Relaxed crystal structures

SrMg2(PO4)2 (P-3), relaxed in r2SCAN:
{"group": "P-3", "cell": {"a": 5.234, "c": 7.845}, "sites": [["Sr", "1a", 0, 0, 0], ["Mg", "2d", "1/3", "2/3", 0.3039], ["P", "2d", "1/3", "2/3", 0.7367], ["O", "2d", "1/3", "2/3", 0.5442], ["O", "6g", 0.0373, 0.4123, 0.8051]]}
